Relaxed point defects in BaSb2Te4 (Cmcm)

Each is one defect in a periodic cell, named by the atoms that it adds and removes. Nearby atoms may have rearranged, and its site needn't be the most stable one. Unless it was free, the lattice is the bulk crystal's, which may come from another functional.

One Sb vacancy (Ba10Sb19Te40), relaxed in r2SCAN+rVV10:
69
Lattice="-11.1712 -7.2185 0 22.3423 0 0 0 0 15.3186" pbc="T T T"
Te 11.161 -0.149 0.135
Sb -6.541 -5.157 0.975
Sb 2.171 -5.07 0.954
Sb 6.622 -5.058 1.083
Sb -2.181 -5.046 1.346
Te 4.338 -3.235 1.735
Te -0.036 -3.122 1.745
Te -4.272 -3.139 1.801
Te 13.709 -3.26 1.851
Te 8.491 -3.141 1.888
Te 11.147 -6.086 3.491
Ba 11.136 -1.838 3.616
Te 2.164 -6.413 3.815
Te -6.742 -6.105 3.812
Te -2.155 -6.36 3.92
Te 6.675 -6.263 3.855
Ba 2.192 -1.426 3.921
Ba 15.7 -1.617 4.132
Ba -2.168 -1.467 4.115
Ba 6.556 -1.467 4.155
Te 13.308 -3.391 5.943
Te -4.396 -3.54 5.98
Te 0.014 -3.502 5.999
Te 4.369 -3.459 6.017
Te 8.899 -3.4 5.961
Sb 11.264 -5.482 6.195
Sb 2.296 -5.488 6.515
Sb 6.745 -5.365 6.65
Sb -6.666 -5.445 6.78
Sb -2.153 -5.429 6.839
Te 2.198 -0.216 7.341
Te 20.054 -0.147 7.586
Te 15.632 -0.185 7.65
Te 6.627 -0.117 7.69
Te 11.152 -0.079 7.985
Sb 17.968 -2.073 8.508
Sb 0.1 -2.102 8.647
Sb 9.145 -2.172 8.739
Sb 13.441 -2.161 8.749
Sb 4.436 -2.13 8.762
Te 11.208 -4.135 9.317
Te 15.602 -4.062 9.437
Te 2.18 -4.025 9.442
Te 6.554 -4.017 9.437
Te -2.184 -3.979 9.469
Te 18.012 -0.909 11.393
Te 0.089 -0.701 11.394
Te 4.219 -0.742 11.462
Ba 0.003 -5.973 11.578
Ba 4.353 -5.876 11.555
Ba -4.402 -5.805 11.596
Ba 8.904 -5.438 11.575
Te 13.381 -1.365 11.58
Te 8.897 -1.255 11.557
Ba 13.341 -5.208 11.985
Te 6.558 -3.906 13.63
Te -2.083 -3.762 13.64
Te 2.142 -3.84 13.57
Te 15.986 -3.704 13.661
Sb 0.081 -1.759 14.029
Sb 18.095 -1.825 14.056
Te 10.765 -4.463 14.329
Sb 4.429 -1.596 14.252
Sb 8.742 -2.153 14.425
Sb 13.473 -1.771 14.753
Te -4.436 -7.075 15.049
Te 4.315 -7.029 15.069
Te 9.217 -6.646 15.091
Te -8.749 -6.953 15.248
